Relaxed structures: Fm-3m ErSb(100) on Fm-3m Cu(100)

5 cells of ErSb(100) on 16 of Cu(100), with [031] along [011]; the film is strained by +4.3% and +4.3% in the plane and −1.1% along its normal. The learned potential PET-MAD placed the film on the substrate, for up to three pairs of terminations. DFT then relaxed up to 6 Å on each side of the interface, with the rest of the substrate held and the rest of the film rigid, and the same atoms of each slab alone.

The interface (112 Cu, 20 Er and 20 Sb atoms), relaxed in r2SCAN+rVV10:
152
Lattice="10.0957 0 0 0 10.0957 0 0 0 35.84" pbc="T T F"
Cu 0 2.523 6.808
Cu 2.524 2.523 6.808
Cu 5.048 2.523 6.808
Cu 7.572 2.523 6.808
Cu 0 5.047 6.808
Cu 2.524 5.047 6.808
Cu 5.048 5.047 6.808
Cu 7.572 5.047 6.808
Cu 0 7.571 6.808
Cu 2.524 7.571 6.808
Cu 5.048 7.571 6.808
Cu 7.572 7.571 6.808
Cu 0 10.095 6.808
Cu 2.524 10.095 6.808
Cu 5.048 10.095 6.808
Cu 7.572 10.095 6.808
Cu 1.261 1.261 8.526
Cu 3.785 1.261 8.526
Cu 6.309 1.261 8.526
Cu 8.833 1.261 8.526
Cu 1.261 3.784 8.526
Cu 3.785 3.784 8.526
Cu 6.309 3.784 8.526
Cu 8.833 3.784 8.526
Cu 1.261 6.308 8.526
Cu 3.785 6.308 8.526
Cu 6.309 6.308 8.526
Cu 8.833 6.308 8.526
Cu 1.261 8.832 8.526
Cu 3.785 8.832 8.526
Cu 6.309 8.832 8.526
Cu 8.833 8.832 8.526
Cu 0.001 0.001 10.304
Cu 2.525 0.001 10.304
Cu 5.048 0.001 10.304
Cu 7.572 0.001 10.304
Cu 0.001 2.525 10.304
Cu 2.525 2.525 10.304
Cu 5.048 2.525 10.304
Cu 7.572 2.525 10.304
Cu 0.001 5.049 10.304
Cu 2.525 5.049 10.304
Cu 5.048 5.049 10.304
Cu 7.572 5.049 10.304
Cu 0.001 7.573 10.304
Cu 2.525 7.573 10.304
Cu 5.048 7.573 10.304
Cu 7.572 7.573 10.304
Cu 1.262 1.262 12.058
Cu 3.786 1.262 12.058
Cu 6.31 1.262 12.058
Cu 8.834 1.262 12.058
Cu 1.262 3.786 12.058
Cu 3.786 3.786 12.058
Cu 6.31 3.786 12.058
Cu 8.834 3.786 12.058
Cu 1.262 6.31 12.058
Cu 3.786 6.31 12.058
Cu 6.31 6.31 12.058
Cu 8.834 6.31 12.058
Cu 1.262 8.834 12.058
Cu 3.786 8.834 12.058
Cu 6.31 8.834 12.058
Cu 8.834 8.834 12.058
Cu 2.539 0.017 13.823
Cu 5.051 0.001 13.828
Cu 0.014 2.531 13.833
Cu 2.519 2.538 13.832
Cu 5.051 2.528 13.83
Cu 7.588 2.51 13.823
Cu 0.007 5.037 13.833
Cu 2.514 5.043 13.832
Cu 7.568 5.044 13.829
Cu 5.034 5.063 13.823
Cu 2.52 7.576 13.831
Cu 5.044 7.575 13.83
Cu 7.565 7.567 13.83
Cu 10.081 7.558 13.823
Cu 0.005 10.094 13.828
Cu 7.575 10.09 13.828
Cu 6.324 1.233 15.615
Cu 8.877 1.224 15.618
Cu 1.273 1.308 15.598
Cu 3.823 1.3 15.621
Cu 3.748 3.796 15.598
Cu 6.311 3.787 15.56
Cu 8.88 3.78 15.597
Cu 1.255 6.271 15.597
Cu 3.751 6.348 15.623
Cu 6.295 6.331 15.631
Cu 8.792 6.271 15.618
Cu 1.262 8.84 15.559
Cu 3.808 8.848 15.625
Cu 6.308 8.829 15.613
Cu 8.805 8.822 15.621
Cu 1.266 3.788 15.755
Cu 7.634 2.529 17.233
Cu 0.005 7.517 17.234
Cu 2.513 0.066 17.255
Cu 4.99 5.031 17.258
Cu 5.035 0.006 17.442
Cu 7.582 0.017 17.444
Cu 5.175 2.539 17.398
Cu 7.455 5.016 17.408
Cu 2.493 7.7 17.403
Cu 0.022 9.978 17.403
Cu 0.044 2.44 17.504
Cu 2.624 2.573 17.504
Cu 10.012 5.014 17.498
Cu 2.486 5.148 17.498
Cu 5.034 7.557 17.455
Cu 7.586 7.558 17.456
Sb 6.348 8.856 19.574
Sb 0.294 0.851 19.767
Er 7.316 1.837 19.833
Sb 4.263 2.797 19.774
Sb 8.442 4.839 19.774
Er 5.403 5.788 19.847
Sb 2.34 6.767 19.781
Er 9.434 7.901 19.834
Er 3.288 9.817 19.845
Er 1.301 3.814 19.902
Er 0.288 0.786 22.798
Sb 7.351 1.788 22.831
Er 4.337 2.792 22.799
Er 8.379 4.834 22.8
Sb 5.367 5.838 22.838
Er 2.33 6.84 22.801
Sb 9.381 7.87 22.832
Er 6.36 8.862 22.768
Sb 3.336 9.854 22.836
Sb 1.309 3.812 22.871
Sb 0.299 0.783 25.804
Sb 4.338 2.803 25.804
Sb 8.376 4.822 25.804
Sb 2.319 6.841 25.804
Sb 6.357 8.86 25.804
Er 7.369 1.793 25.871
Er 1.311 3.812 25.871
Er 5.35 5.831 25.871
Er 9.388 7.85 25.871
Er 3.33 9.869 25.871
Er 0.296 0.782 28.773
Er 4.334 2.801 28.773
Er 8.372 4.821 28.773
Er 2.315 6.84 28.773
Er 6.353 8.859 28.773
Sb 7.366 1.792 28.995
Sb 1.308 3.811 28.995
Sb 5.347 5.83 28.995
Sb 9.385 7.849 28.995
Sb 3.328 9.868 28.995

The strained slab of Fm-3m ErSb(100) alone (20 Er and 20 Sb atoms), relaxed in r2SCAN+rVV10:
40
Lattice="10.0957 0 0 0 10.0957 0 0 0 22.4" pbc="T T F"
Sb 0.304 0.788 6.567
Sb 4.342 2.808 6.567
Sb 8.381 4.827 6.567
Sb 2.323 6.846 6.567
Sb 6.362 8.865 6.567
Er 7.37 1.798 6.803
Er 1.313 3.817 6.803
Er 5.351 5.836 6.803
Er 9.389 7.855 6.803
Er 3.332 9.874 6.803
Er 0.303 0.787 9.655
Sb 7.37 1.796 9.745
Er 4.342 2.806 9.655
Sb 1.313 3.816 9.745
Er 8.38 4.825 9.655
Sb 5.351 5.835 9.745
Er 2.323 6.844 9.655
Sb 9.39 7.854 9.745
Er 6.361 8.863 9.655
Sb 3.332 9.873 9.745
Sb 0.301 0.785 12.703
Sb 4.34 2.804 12.703
Sb 8.378 4.824 12.703
Sb 2.321 6.843 12.703
Sb 6.359 8.862 12.703
Er 7.371 1.795 12.77
Er 1.313 3.814 12.77
Er 5.352 5.833 12.77
Er 9.39 7.852 12.77
Er 3.333 9.871 12.77
Er 0.298 0.784 15.672
Er 4.336 2.804 15.672
Er 8.374 4.823 15.672
Er 2.317 6.842 15.672
Er 6.355 8.861 15.672
Sb 7.368 1.794 15.894
Sb 1.31 3.813 15.894
Sb 5.349 5.832 15.894
Sb 9.387 7.851 15.894
Sb 3.329 9.87 15.894
